Relaxed surfaces of Lu2O3 (R-3c)

Miller indices refer to the conventional cell with roughly a = 5.6 Å, c = 14.8 Å. A slab's termination, or an adsorbate's site, needn't be the most stable one. Unless it was free, the lattice is the bulk crystal's, which may come from another functional.

A (11-20) slab (16 Lu and 24 O atoms), relaxed in r2SCAN:
40
Lattice="5.9224 0 0 0.5681 8.1525 0 0 0 25.9997" pbc="T T F"
O 0.718 0.8 7.958
O 4.048 7.106 8.028
O 5.159 3.326 8.252
Lu 4.613 0.807 8.719
Lu 1.195 2.734 8.809
Lu 2.074 7.175 8.791
Lu 5.102 5.352 8.89
O 1.404 5.022 9.253
O 3.035 1.857 9.876
O 5.914 7.297 9.887
O 0.15 1.948 10.489
O 4.255 4.951 10.787
O 2.741 7.33 10.785
Lu 4.392 2.854 11.466
Lu 2.077 5.298 11.49
Lu 1.769 1.117 11.649
Lu 4.792 7.059 11.689
O 2.287 3.27 12.296
O 3.892 0.872 12.502
O 0.492 6.105 12.756
O 3.337 6.112 13.206
O 5.291 3.192 13.461
O 0.974 0.794 13.667
Lu 1.492 2.947 14.313
Lu 4.959 5.158 14.274
Lu 4.791 1.211 14.496
Lu 1.752 6.919 14.473
O 1.088 4.887 15.178
O 5.496 7.266 15.176
O 3.111 2.117 15.474
O 0.226 2.208 16.087
O 3.838 4.92 16.075
O 2.425 7.195 16.709
Lu 4.65 6.865 17.073
Lu 2.066 1.33 17.154
Lu 4.571 3.257 17.243
Lu 1.755 5.043 17.172
O 4.024 0.739 17.71
O 5.704 5.111 17.935
O 2.543 3.265 18.005
